Relaxed point defects in HfO2 (Pca21)

Each is one defect in a periodic cell, named by the atoms that it adds and removes. Nearby atoms may have rearranged, and its site needn't be the most stable one. Unless it was free, the lattice is the bulk crystal's, which may come from another functional.

O in place of one Hf atom (Hf31O65, charge -1, atomic moments summing to 0.9 μB), loosely relaxed in r2SCAN:
96
Lattice="10.4936 0 0 5.2468 -10.0611 0 5.2468 0 -10.1195" pbc="T T T"
Hf 13.327 -6.098 -10.066
Hf 15.911 -3.828 -10.1
Hf 13.302 -1.125 -10.118
Hf 18.463 -6.19 -10.04
O 14.514 -9.876 -8.895
O 9.257 -4.819 -8.863
O 11.83 -0.208 -8.901
O 19.623 -9.92 -8.828
O 11.876 -5.245 -8.83
O 17.138 -5.224 -8.833
O 14.522 -4.867 -8.85
O 6.698 -0.248 -8.798
O 16.459 -7.876 -8.336
O 8.597 -7.18 -8.299
O 13.811 -7.223 -8.324
O 5.942 -2.858 -8.299
O 11.194 -2.876 -8.324
O 8.591 -2.181 -8.298
O 13.838 -2.23 -8.323
O 11.196 -7.904 -7.823
Hf 18.221 -8.93 -7.657
Hf 5.081 -1.069 -7.683
Hf 12.93 -8.943 -7.607
Hf 15.558 -6.234 -7.559
Hf 7.684 -3.821 -7.578
Hf 12.931 -3.836 -7.563
Hf 10.311 -1.177 -7.628
Hf 10.278 -6.155 -7.513
O 14.357 -9.874 -6.365
O 11.739 -0.199 -6.395
O 9.115 -9.829 -6.324
O 6.428 -5.208 -6.321
O 11.685 -5.206 -6.272
O 9.051 -4.835 -6.308
O 14.305 -4.845 -6.329
O 6.478 -0.209 -6.305
O 7.17 -7.885 -5.8
O 15.039 -7.189 -5.763
O 7.171 -2.858 -5.767
O 12.403 -2.855 -5.775
O 4.539 -2.153 -5.813
O 9.801 -2.168 -5.793
O 12.465 -7.924 -5.664
O 9.784 -7.147 -5.663
Hf 10.679 -8.878 -5.08
Hf 15.928 -8.906 -5.113
Hf 5.411 -3.81 -5.09
Hf 8.055 -1.16 -5.064
Hf 13.316 -1.174 -5.103
Hf 8.023 -6.229 -5.031
Hf 13.282 -6.186 -5.026
Hf 10.651 -3.824 -4.999
O 14.536 -9.852 -3.852
O 11.895 -0.175 -3.902
O 9.267 -9.874 -3.806
O 6.654 -5.198 -3.796
O 11.92 -5.21 -3.756
O 9.28 -4.858 -3.776
O 14.541 -4.818 -3.814
O 6.653 -0.196 -3.798
O 5.964 -7.894 -3.274
O 5.945 -2.848 -3.258
O 3.318 -2.181 -3.277
O 8.592 -2.201 -3.305
O 11.172 -7.89 -3.223
O 8.525 -7.207 -3.187
O 13.857 -7.184 -3.206
O 11.201 -2.86 -3.205
Hf 7.663 -8.996 -2.589
Hf 5.137 -6.159 -2.631
Hf 12.95 -8.896 -2.547
Hf 10.29 -6.22 -2.521
Hf 7.701 -3.816 -2.524
Hf 12.938 -3.847 -2.49
Hf 5.067 -1.169 -2.53
Hf 10.312 -1.113 -2.472
O 14.183 -10.02 -1.406
O 1.39 -0.366 -1.416
O 9.084 -9.82 -1.271
O 6.466 -5.217 -1.266
O 3.831 -4.997 -1.272
O 6.391 -0.155 -1.281
O 11.661 -5.244 -1.233
O 9.075 -4.802 -1.248
O 4.503 -2.205 -0.765
O 7.019 -7.865 -0.667
O 12.452 -7.88 -0.707
O 4.781 -7.21 -0.708
O 9.69 -7.21 -0.713
O 1.952 -2.938 -0.658
O 7.146 -2.848 -0.73
O 9.805 -2.174 -0.709
O 5.68 -8.14 -0.181
Hf 10.64 -8.895 -0.016
Hf 5.407 -3.845 -0.002
Hf 2.728 -1.122 -0.021

O in place of one Hf atom (Hf31O65, charge -3, atomic moments summing to 0.9 μB), loosely relaxed in r2SCAN:
96
Lattice="10.4936 0 0 5.2468 -10.0611 0 5.2468 0 -10.1195" pbc="T T T"
Hf 13.283 -6.219 -10.11
Hf 18.479 -6.178 -10.069
Hf 15.896 -3.852 -10.085
Hf 13.293 -1.15 -10.102
O 14.512 -9.877 -8.894
O 9.249 -4.813 -8.864
O 11.827 -0.219 -8.891
O 19.611 -9.962 -8.807
O 11.883 -5.248 -8.847
O 17.134 -5.234 -8.829
O 14.538 -4.868 -8.833
O 6.697 -0.293 -8.772
O 16.453 -7.901 -8.308
O 8.563 -7.171 -8.284
O 13.821 -7.225 -8.301
O 5.942 -2.876 -8.279
O 11.203 -2.875 -8.312
O 13.847 -2.266 -8.325
O 8.6 -2.191 -8.287
O 11.202 -7.903 -7.823
Hf 18.23 -8.928 -7.658
Hf 5.077 -1.087 -7.67
Hf 12.874 -8.922 -7.612
Hf 15.558 -6.228 -7.575
Hf 12.942 -3.876 -7.577
Hf 7.693 -3.842 -7.584
Hf 10.304 -1.17 -7.626
Hf 10.305 -6.219 -7.545
O 14.354 -9.874 -6.366
O 11.743 -0.2 -6.383
O 9.112 -9.829 -6.313
O 6.437 -5.206 -6.319
O 11.702 -5.227 -6.282
O 9.066 -4.831 -6.308
O 14.317 -4.847 -6.318
O 6.467 -0.212 -6.287
O 7.187 -7.884 -5.814
O 15.053 -7.181 -5.759
O 7.18 -2.851 -5.77
O 12.421 -2.856 -5.767
O 4.54 -2.151 -5.797
O 9.811 -2.163 -5.786
O 9.803 -7.138 -5.666
O 12.511 -7.963 -5.571
Hf 10.682 -8.868 -5.071
Hf 15.946 -8.9 -5.105
Hf 5.421 -3.808 -5.082
Hf 8.061 -1.151 -5.065
Hf 13.307 -1.146 -5.067
Hf 8.042 -6.224 -5.033
Hf 13.293 -6.213 -5.018
Hf 10.67 -3.835 -5.027
O 11.885 -0.154 -3.873
O 9.297 -9.882 -3.809
O 14.543 -9.836 -3.845
O 6.68 -5.179 -3.798
O 11.926 -5.209 -3.761
O 9.297 -4.834 -3.782
O 14.552 -4.817 -3.808
O 6.664 -0.204 -3.786
O 5.968 -7.834 -3.328
O 5.943 -2.84 -3.257
O 3.317 -2.173 -3.261
O 8.595 -2.198 -3.312
O 11.184 -7.899 -3.199
O 8.584 -7.2 -3.244
O 13.851 -7.168 -3.178
O 11.197 -2.855 -3.219
Hf 5.122 -6.152 -2.599
Hf 7.634 -8.885 -2.461
Hf 12.951 -8.9 -2.546
Hf 10.307 -6.212 -2.519
Hf 7.709 -3.821 -2.521
Hf 12.935 -3.83 -2.484
Hf 5.064 -1.145 -2.526
Hf 10.331 -1.112 -2.475
O 1.39 -0.394 -1.397
O 8.887 -0.038 -1.43
O 9.114 -9.828 -1.273
O 6.432 -5.175 -1.28
O 3.823 -4.885 -1.27
O 9.059 -4.838 -1.262
O 6.391 -0.157 -1.272
O 11.687 -5.219 -1.246
O 7.32 -7.802 -0.817
O 12.493 -7.908 -0.688
O 9.875 -7.145 -0.679
O 4.618 -7.023 -0.683
O 7.145 -2.845 -0.729
O 4.512 -2.184 -0.74
O 9.804 -2.207 -0.714
O 1.946 -2.93 -0.641
O 5.035 -8.325 -0.521
Hf 10.642 -8.89 -0.014
Hf 5.396 -3.849 0.001
Hf 2.728 -1.113 -0.017

O in place of one Hf atom (Hf31O65, charge -5, atomic moments summing to 0.9 μB), loosely relaxed in r2SCAN:
96
Lattice="10.4936 0 0 5.2468 -10.0611 0 5.2468 0 -10.1195" pbc="T T T"
Hf 15.839 -8.893 -10.104
Hf 18.665 -6.288 -10.052
Hf 10.635 -3.873 -10.109
Hf 13.286 -1.176 -10.086
O 10.282 -6.483 -9.864
O 14.488 -9.901 -8.865
O 17.143 -5.283 -8.865
O 14.55 -4.881 -8.886
O 11.823 -0.238 -8.878
O 19.626 -9.941 -8.809
O 11.964 -5.16 -8.836
O 9.184 -4.676 -8.824
O 6.693 -0.294 -8.76
O 13.784 -7.262 -8.404
O 16.41 -7.957 -8.269
O 5.948 -2.891 -8.302
O 11.212 -2.864 -8.303
O 8.569 -2.168 -8.257
O 13.857 -2.249 -8.303
O 8.496 -7.173 -8.173
O 11.2 -7.978 -7.776
Hf 5.086 -1.097 -7.662
Hf 18.213 -8.969 -7.626
Hf 12.897 -8.938 -7.576
Hf 10.327 -6.265 -7.628
Hf 15.576 -6.231 -7.629
Hf 7.68 -3.859 -7.582
Hf 12.97 -3.872 -7.561
Hf 10.29 -1.201 -7.613
O 14.354 -4.896 -6.381
O 11.743 -0.238 -6.374
O 9.118 -9.876 -6.301
O 14.347 -9.909 -6.338
O 6.445 -5.244 -6.345
O 11.708 -5.237 -6.33
O 9.08 -4.863 -6.316
O 6.47 -0.243 -6.257
O 15.063 -7.235 -5.858
O 7.205 -7.931 -5.797
O 7.198 -2.87 -5.757
O 12.444 -2.888 -5.754
O 4.562 -2.209 -5.795
O 9.83 -2.199 -5.788
O 9.827 -7.169 -5.679
O 12.541 -7.969 -5.595
Hf 10.742 -8.856 -5.053
Hf 15.936 -8.924 -5.122
Hf 8.056 -6.245 -5.059
Hf 10.675 -3.89 -5.056
Hf 13.356 -1.204 -5.051
Hf 13.373 -6.216 -5.01
Hf 5.433 -3.893 -5.031
Hf 8.066 -1.171 -5.019
O 14.438 -4.695 -3.887
O 11.956 -0.193 -3.883
O 9.356 -9.896 -3.793
O 14.634 -9.906 -3.833
O 11.908 -5.265 -3.8
O 6.744 -5.166 -3.831
O 9.326 -4.867 -3.79
O 6.748 -0.174 -3.73
O 5.995 -7.919 -3.397
O 8.622 -7.251 -3.299
O 13.925 -7.18 -3.296
O 5.966 -2.821 -3.265
O 8.632 -2.244 -3.32
O 11.235 -7.895 -3.199
O 11.231 -2.888 -3.243
O 3.332 -2.143 -3.207
Hf 7.708 -3.849 -2.553
Hf 7.661 -8.936 -2.549
Hf 10.326 -6.225 -2.534
Hf 12.992 -3.913 -2.543
Hf 5.109 -1.158 -2.5
Hf 10.352 -1.171 -2.469
Hf 13.022 -8.79 -2.401
Hf 5.289 -6.607 -2.044
O 8.854 -0.149 -1.452
O 1.358 -0.341 -1.382
O 11.708 -5.23 -1.296
O 6.502 -5.092 -1.28
O 3.88 -4.945 -1.314
O 9.078 -4.847 -1.284
O 9.057 -9.82 -1.245
O 6.357 -0.133 -1.23
O 7.022 -7.592 -1.107
O 14.561 -7.746 -1.034
O 9.711 -7.203 -0.733
O 1.976 -2.936 -0.67
O 7.14 -2.816 -0.747
O 4.526 -2.177 -0.706
O 9.83 -2.242 -0.692
O 12.245 -7.846 -0.648
Hf 8.009 -6.191 -0.036
Hf 10.709 -3.9 0
Hf 2.708 -1.14 -0.008

O in place of one Hf atom (Hf31O65, charge -7, atomic moments summing to 0.7 μB), loosely relaxed in r2SCAN:
96
Lattice="10.4936 0 0 5.2468 -10.0611 0 5.2468 0 -10.1195" pbc="T T T"
Hf 15.839 -8.849 -10.082
Hf 15.949 -3.878 -10.112
Hf 18.61 -6.184 -10.034
Hf 13.193 -1.256 -10.01
O 10.088 -6.602 -9.917
O 14.488 -9.873 -8.882
O 19.596 -9.944 -8.859
O 11.924 -5.187 -8.868
O 14.502 -4.84 -8.889
O 11.791 -0.22 -8.858
O 17.087 -5.231 -8.846
O 9.158 -4.62 -8.804
O 6.69 -0.274 -8.776
O 13.772 -7.239 -8.418
O 16.384 -7.92 -8.251
O 5.921 -2.862 -8.284
O 11.212 -2.836 -8.346
O 13.836 -2.238 -8.23
O 8.551 -2.131 -8.245
O 8.442 -7.108 -8.091
O 11.181 -7.948 -7.792
Hf 18.199 -8.923 -7.651
Hf 10.279 -6.244 -7.683
Hf 5.076 -1.066 -7.672
Hf 12.884 -8.909 -7.598
Hf 15.54 -6.187 -7.626
Hf 12.904 -3.88 -7.559
Hf 7.658 -3.826 -7.56
Hf 10.281 -1.183 -7.622
O 14.331 -9.875 -6.368
O 6.393 -5.207 -6.352
O 11.623 -5.161 -6.355
O 14.305 -4.878 -6.385
O 11.732 -0.206 -6.368
O 9.108 -9.84 -6.336
O 9.016 -4.842 -6.285
O 6.456 -0.185 -6.277
O 15.061 -7.201 -5.866
O 7.223 -7.922 -5.83
O 7.164 -2.797 -5.8
O 9.826 -2.178 -5.841
O 4.558 -2.145 -5.764
O 9.839 -7.145 -5.654
O 12.426 -2.847 -5.74
O 12.54 -7.915 -5.614
Hf 15.959 -8.862 -5.099
Hf 13.337 -1.154 -5.063
Hf 10.771 -8.818 -5.032
Hf 8.046 -6.258 -5.029
Hf 13.396 -6.195 -4.967
Hf 5.435 -3.839 -5.02
Hf 10.634 -3.831 -5.021
Hf 8.067 -1.133 -5.034
O 14.621 -9.913 -3.884
O 6.831 -5.012 -3.931
O 14.41 -4.596 -3.914
O 11.941 -0.128 -3.872
O 9.342 -9.834 -3.807
O 11.923 -5.209 -3.801
O 9.369 -4.892 -3.783
O 6.72 -0.179 -3.752
O 6.125 -7.745 -3.497
O 8.673 -2.328 -3.45
O 13.976 -7.145 -3.306
O 11.321 -7.855 -3.169
O 8.67 -7.228 -3.247
O 5.964 -2.784 -3.228
O 11.217 -2.819 -3.198
O 3.319 -2.077 -3.208
Hf 7.717 -3.84 -2.56
Hf 7.65 -8.898 -2.533
Hf 10.378 -6.204 -2.549
Hf 12.997 -3.846 -2.544
Hf 5.099 -1.099 -2.511
Hf 10.311 -1.069 -2.394
Hf 13.137 -8.83 -2.305
Hf 5.108 -6.868 -1.845
O 15.063 -8.732 -1.6
O 8.495 -0.588 -1.635
O 1.438 -0.419 -1.393
O 6.509 -5.21 -1.332
O 11.739 -5.232 -1.287
O 3.882 -4.841 -1.317
O 9.111 -4.805 -1.29
O 9.061 -9.777 -1.245
O 6.272 -0.071 -1.213
O 7.096 -7.691 -0.989
O 9.816 -7.139 -0.708
O 7.131 -2.91 -0.716
O 4.54 -2.17 -0.713
O 1.986 -2.947 -0.627
O 9.867 -2.18 -0.585
O 12.488 -7.971 -0.474
Hf 8.011 -6.17 -0.073
Hf 5.369 -3.96 -0.055
Hf 2.75 -1.14 -0.015

O in place of one Hf atom (Hf31O65, charge +1, atomic moments summing to 2.6 μB), loosely relaxed in r2SCAN:
96
Lattice="10.4936 0 0 5.2468 -10.0611 0 5.2468 0 -10.1195" pbc="T T T"
Hf 13.335 -6.077 -10.065
Hf 18.404 -6.178 -10.035
O 14.541 -9.882 -8.893
O 9.228 -4.83 -8.854
O 11.87 -0.178 -8.897
O 19.651 -10.005 -8.847
O 11.843 -5.279 -8.813
O 17.109 -5.225 -8.826
O 14.48 -4.807 -8.842
O 6.709 -0.224 -8.793
O 8.676 -7.254 -8.356
O 11.199 -2.873 -8.35
O 16.461 -7.845 -8.338
O 13.796 -7.216 -8.331
O 5.936 -2.87 -8.294
O 8.588 -2.177 -8.293
O 13.824 -2.099 -8.294
Hf 13 -8.966 -7.604
Hf 18.161 -8.887 -7.611
O 11.182 -7.972 -7.571
Hf 7.685 -3.822 -7.577
Hf 12.904 -3.815 -7.559
Hf 10.32 -1.188 -7.618
Hf 5.177 -1.124 -7.625
Hf 15.534 -6.207 -7.55
Hf 10.257 -6.119 -7.476
O 9.117 -9.823 -6.359
O 11.721 -0.181 -6.386
O 14.365 -9.871 -6.347
O 6.422 -5.209 -6.318
O 11.692 -5.169 -6.273
O 9.05 -4.836 -6.314
O 14.298 -4.822 -6.326
O 6.522 -0.234 -6.288
O 7.158 -7.875 -5.82
O 12.447 -7.879 -5.752
O 15.022 -7.182 -5.764
O 7.174 -2.862 -5.772
O 12.402 -2.828 -5.792
O 9.804 -2.17 -5.792
O 4.562 -2.141 -5.808
O 9.765 -7.117 -5.627
Hf 10.668 -8.872 -5.12
Hf 15.913 -8.901 -5.091
Hf 5.418 -3.805 -5.084
Hf 13.317 -1.156 -5.118
Hf 8.017 -6.219 -5.018
Hf 13.287 -6.138 -5.021
Hf 10.655 -3.804 -4.975
Hf 8.06 -1.174 -5.048
O 11.893 -0.178 -3.902
O 9.268 -9.859 -3.834
O 14.53 -9.853 -3.834
O 6.644 -5.195 -3.794
O 11.923 -5.192 -3.753
O 9.27 -4.849 -3.778
O 14.535 -4.802 -3.811
O 6.648 -0.183 -3.809
O 5.976 -7.892 -3.278
O 11.184 -7.876 -3.265
O 5.955 -2.849 -3.259
O 3.317 -2.173 -3.294
O 8.59 -2.199 -3.283
O 8.519 -7.2 -3.18
O 13.861 -7.194 -3.234
O 11.209 -2.85 -3.196
Hf 5.136 -6.154 -2.663
Hf 7.688 -9.007 -2.613
Hf 12.937 -8.894 -2.557
Hf 5.06 -1.172 -2.558
Hf 10.286 -6.225 -2.531
Hf 7.705 -3.826 -2.537
Hf 12.942 -3.832 -2.483
Hf 10.32 -1.108 -2.461
O 14.185 -9.997 -1.381
O 1.393 -0.355 -1.408
O 9.098 -9.827 -1.281
O 6.447 -5.268 -1.253
O 3.831 -5.063 -1.259
O 9.077 -4.797 -1.251
O 6.398 -0.19 -1.281
O 11.655 -5.242 -1.235
O 4.813 -7.39 -0.787
O 4.494 -2.237 -0.791
O 7.043 -7.891 -0.658
O 12.444 -7.875 -0.729
O 9.687 -7.208 -0.71
O 1.948 -2.935 -0.652
O 7.137 -2.892 -0.729
O 9.782 -2.178 -0.716
O 5.735 -8.126 -0.17
Hf 8.004 -1.166 -0.072
Hf 10.654 -8.893 -0.026
Hf 5.38 -3.874 -0.008
Hf 10.656 -3.826 -0.005
Hf 2.747 -1.129 -0.029

Hf in place of one O atom (Hf33O63, charge +2), loosely relaxed in r2SCAN:
96
Lattice="10.4936 0 0 5.2468 -10.0611 0 5.2468 0 -10.1195" pbc="T T T"
Hf 13.295 -1.185 -10.087
Hf 8.04 -1.13 -10.042
O 11.885 -5.232 -8.865
O 9.195 -4.771 -8.899
O 14.528 -4.773 -8.868
O 19.907 -9.959 -8.846
O 14.682 -9.918 -8.794
O 12.074 -9.565 -8.78
O 17.142 -5.21 -8.844
O 11.954 -0.195 -8.822
O 13.859 -7.146 -8.456
O 16.439 -7.834 -8.367
O 6.007 -2.762 -8.414
O 8.688 -7.325 -8.33
O 11.169 -2.92 -8.313
O 13.777 -2.202 -8.278
O 8.536 -2.104 -8.245
Hf 15.567 -6.136 -7.645
Hf 10.308 -5.937 -7.593
Hf 12.931 -3.879 -7.573
Hf 7.669 -3.826 -7.589
Hf 18.042 -8.865 -7.543
Hf 10.547 -8.668 -7.509
Hf 10.371 -1.261 -7.531
Hf 13.446 -8.78 -7.435
Hf 4.994 -1.358 -7.441
O 9.031 -9.84 -6.317
O 6.405 -5.218 -6.328
O 11.685 -5.163 -6.29
O 14.296 -4.913 -6.326
O 9.019 -4.826 -6.319
O 6.429 -0.194 -6.293
O 11.678 -0.191 -6.268
O 14.403 -9.999 -6.209
O 12.251 -7.838 -6.035
O 14.849 -7.421 -6.03
O 9.749 -7.259 -5.893
O 17.545 -7.849 -5.792
O 7.072 -2.842 -5.812
O 12.367 -2.823 -5.792
O 9.742 -2.243 -5.761
O 4.451 -2.239 -5.717
Hf 8.059 -6.234 -5.068
Hf 13.229 -6.231 -5.077
Hf 15.888 -8.915 -4.988
Hf 5.408 -3.91 -5.013
Hf 10.657 -3.84 -4.993
Hf 8.008 -1.224 -5.023
Hf 13.241 -1.184 -5.003
Hf 10.645 -8.934 -4.869
O 6.671 -5.236 -3.807
O 11.921 -5.232 -3.785
O 9.281 -4.883 -3.801
O 14.518 -4.895 -3.816
O 9.263 -9.943 -3.728
O 14.524 -9.913 -3.74
O 6.665 -0.199 -3.739
O 11.892 -0.198 -3.746
O 13.874 -7.286 -3.403
O 5.969 -7.889 -3.265
O 8.648 -7.291 -3.344
O 8.577 -2.214 -3.259
O 11.29 -7.844 -3.244
O 5.937 -2.878 -3.236
O 11.194 -2.877 -3.219
O 3.322 -2.202 -3.23
Hf 7.714 -8.896 -2.508
Hf 12.982 -8.898 -2.498
Hf 5.076 -6.204 -2.548
Hf 10.333 -6.198 -2.525
Hf 7.695 -3.869 -2.525
Hf 12.952 -3.862 -2.505
Hf 5.065 -1.216 -2.461
Hf 10.316 -1.204 -2.491
O 6.441 -5.193 -1.286
O 11.713 -5.228 -1.258
O 3.837 -4.843 -1.284
O 9.085 -4.842 -1.291
O 9.067 -9.854 -1.2
O 14.321 -9.897 -1.241
O 1.239 -0.258 -1.196
O 6.454 -0.193 -1.238
O 7.111 -7.802 -0.842
O 4.472 -7.187 -0.829
O 9.768 -7.216 -0.78
O 12.415 -7.883 -0.726
O 1.936 -2.844 -0.704
O 7.13 -2.837 -0.726
O 9.754 -2.202 -0.732
O 4.492 -2.149 -0.67
Hf 5.406 -8.834 -0.149
Hf 8.027 -6.182 -0.058
Hf 10.678 -8.881 -0.022
Hf 13.287 -6.202 0
Hf 5.406 -3.846 -0.034
Hf 10.683 -3.844 -0.036

Hf in place of one O atom (Hf33O63, charge +4), loosely relaxed in r2SCAN:
96
Lattice="10.4936 0 0 5.2468 -10.0611 0 5.2468 0 -10.1195" pbc="T T T"
Hf 18.536 -6.253 -10.103
Hf 13.321 -6.23 -10.084
Hf 10.681 -3.796 -10.109
Hf 13.347 -1.161 -10.091
O 20.035 -9.993 -8.934
O 17.157 -5.243 -8.859
O 9.263 -4.841 -8.883
O 14.515 -4.802 -8.877
O 6.773 -0.089 -8.905
O 14.584 -9.876 -8.848
O 11.912 -5.195 -8.847
O 11.897 -0.211 -8.813
O 16.307 -7.742 -8.477
O 5.985 -2.911 -8.409
O 8.554 -2.265 -8.439
O 8.527 -7.265 -8.273
O 13.719 -7.154 -8.281
O 11.158 -2.886 -8.286
O 13.873 -2.183 -8.335
Hf 15.504 -6.097 -7.616
Hf 10.42 -5.889 -7.608
Hf 7.679 -3.899 -7.639
Hf 12.945 -3.797 -7.6
Hf 12.886 -8.869 -7.526
Hf 9.659 -8.644 -7.48
Hf 5.105 -1.432 -7.501
Hf 10.086 -1.281 -7.524
Hf 17.355 -8.92 -7.309
O 18.968 -10.037 -6.511
O 11.069 -9.776 -6.489
O 8.455 -0.231 -6.439
O 6.461 -5.197 -6.317
O 11.747 -5.158 -6.286
O 9.093 -4.855 -6.337
O 14.329 -4.786 -6.312
O 16.178 -9.957 -6.226
O 9.819 -7.27 -5.962
O 6.979 -2.716 -6.012
O 14.997 -7.224 -5.917
O 12.331 -2.741 -5.876
O 12.414 -7.839 -5.689
O 9.682 -2.302 -5.743
O 4.488 -2.198 -5.748
O 7.048 -7.799 -5.608
Hf 13.348 -6.184 -5.059
Hf 8.071 -6.159 -5.046
Hf 5.437 -3.885 -5.043
Hf 10.715 -3.843 -5.002
Hf 7.993 -1.385 -4.883
Hf 13.269 -1.268 -4.927
Hf 10.725 -8.633 -4.66
Hf 15.751 -8.603 -4.647
O 9.368 -9.955 -3.852
O 14.558 -10.001 -3.785
O 6.732 -5.218 -3.772
O 11.986 -5.221 -3.768
O 9.328 -4.878 -3.786
O 14.599 -4.878 -3.762
O 6.711 -0.094 -3.836
O 11.965 -0.083 -3.835
O 8.93 -7.395 -3.509
O 14.159 -7.412 -3.45
O 6.16 -2.76 -3.404
O 11.364 -2.807 -3.332
O 8.722 -2.286 -3.181
O 3.459 -2.237 -3.238
O 11.475 -7.76 -3.06
O 6.165 -7.801 -3.023
Hf 7.858 -8.913 -2.563
Hf 13.084 -8.934 -2.475
Hf 10.382 -6.144 -2.458
Hf 7.758 -3.886 -2.454
Hf 13.024 -3.878 -2.481
Hf 5.17 -1.203 -2.541
Hf 10.409 -1.231 -2.52
Hf 5.135 -6.145 -2.418
O 9.2 -9.875 -1.306
O 14.464 -9.886 -1.271
O 9.142 -4.867 -1.264
O 1.366 -0.25 -1.349
O 6.58 -0.232 -1.293
O 6.51 -5.194 -1.226
O 11.779 -5.238 -1.249
O 3.876 -4.879 -1.244
O 9.794 -7.229 -0.779
O 1.943 -2.855 -0.759
O 4.588 -2.177 -0.788
O 12.497 -7.952 -0.685
O 7.269 -7.921 -0.706
O 4.573 -7.233 -0.715
O 7.198 -2.844 -0.699
O 9.822 -2.19 -0.745
Hf 5.573 -8.952 -0.189
Hf 10.686 -8.936 -0.063
Hf 10.706 -3.862 -0.039
Hf 2.842 -1.15 -0.018

Hf in place of one O atom (Hf33O63, charge +6), loosely relaxed in r2SCAN:
96
Lattice="10.4936 0 0 5.2468 -10.0611 0 5.2468 0 -10.1195" pbc="T T T"
Hf 10.593 -8.942 -10.067
Hf 7.957 -1.176 -10.095
Hf 13.215 -1.16 -10.067
Hf 15.847 -8.969 -10.042
Hf 13.137 -6.152 -10.021
Hf 10.55 -3.79 -10.026
O 16.993 -5.211 -8.927
O 14.403 -4.791 -8.893
O 11.834 -0.177 -8.865
O 19.723 -9.9 -8.836
O 14.44 -9.842 -8.832
O 11.786 -5.217 -8.755
O 6.61 -0.163 -8.84
O 9.102 -4.8 -8.731
O 11.22 -7.877 -8.397
O 16.441 -7.87 -8.384
O 8.468 -7.237 -8.393
O 5.876 -2.83 -8.413
O 8.546 -2.171 -8.373
O 13.764 -7.146 -8.267
O 11.197 -2.795 -8.348
O 13.775 -2.182 -8.288
Hf 10.188 -6.289 -7.835
Hf 15.543 -6.171 -7.661
Hf 7.498 -3.765 -7.709
Hf 18.138 -8.91 -7.594
Hf 12.954 -8.839 -7.588
Hf 5.03 -1.184 -7.584
Hf 10.263 -1.166 -7.633
Hf 12.863 -3.802 -7.532
O 10.879 -4.909 -6.402
O 9.049 -9.929 -6.323
O 14.272 -9.83 -6.3
O 6.592 -5.243 -6.311
O 14.37 -4.835 -6.292
O 11.671 -0.283 -6.347
O 6.448 -0.12 -6.339
O 9.627 -7.281 -5.919
O 15.175 -7.313 -5.925
O 7.166 -2.813 -5.921
O 9.683 -2.134 -5.928
O 17.645 -8.046 -5.837
O 12.397 -7.523 -5.812
O 12.339 -2.865 -5.752
O 4.563 -2.174 -5.78
Hf 10.531 -9.141 -5.073
Hf 15.932 -9.024 -5.109
Hf 8.011 -1.151 -5.094
Hf 13.288 -1.239 -5.054
Hf 5.556 -3.798 -5.007
Hf 11.059 -6.272 -4.94
Hf 13.931 -6.246 -4.852
Hf 10.562 -3.435 -4.789
Hf 7.738 -6.519 -4.715
O 12.333 -5.034 -4.053
O 9.61 -5.177 -4.019
O 9.26 -9.943 -3.77
O 14.505 -9.937 -3.776
O 11.877 -0.182 -3.779
O 6.641 -0.118 -3.821
O 6.927 -5.023 -3.7
O 6.172 -7.634 -3.573
O 14.926 -4.963 -3.65
O 11.187 -7.743 -3.484
O 8.842 -2.434 -3.54
O 6.123 -2.687 -3.323
O 3.433 -2.262 -3.323
O 8.679 -7.352 -3.131
O 14.022 -7.325 -3.13
O 11.342 -2.761 -3.105
Hf 7.647 -8.958 -2.479
Hf 12.912 -8.911 -2.528
Hf 13.057 -3.825 -2.45
Hf 5.059 -1.202 -2.479
Hf 10.288 -1.132 -2.476
Hf 7.706 -3.712 -2.376
Hf 5.241 -6.353 -2.204
Hf 10.299 -6.493 -2.058
O 11.645 -5.138 -1.376
O 9.031 -4.963 -1.317
O 6.432 -0.138 -1.268
O 9.014 -9.876 -1.247
O 14.254 -9.857 -1.247
O 3.793 -4.9 -1.172
O 1.146 -0.167 -1.237
O 6.41 -5.08 -1.14
O 6.845 -7.688 -0.984
O 12.033 -7.672 -1.01
O 9.585 -2.249 -0.86
O 4.43 -2.199 -0.779
O 1.855 -2.858 -0.679
O 7.016 -2.756 -0.716
O 4.374 -7.245 -0.565
O 9.517 -7.331 -0.491
Hf 10.566 -3.844 -0.074
Hf 13.138 -6.193 -0.017
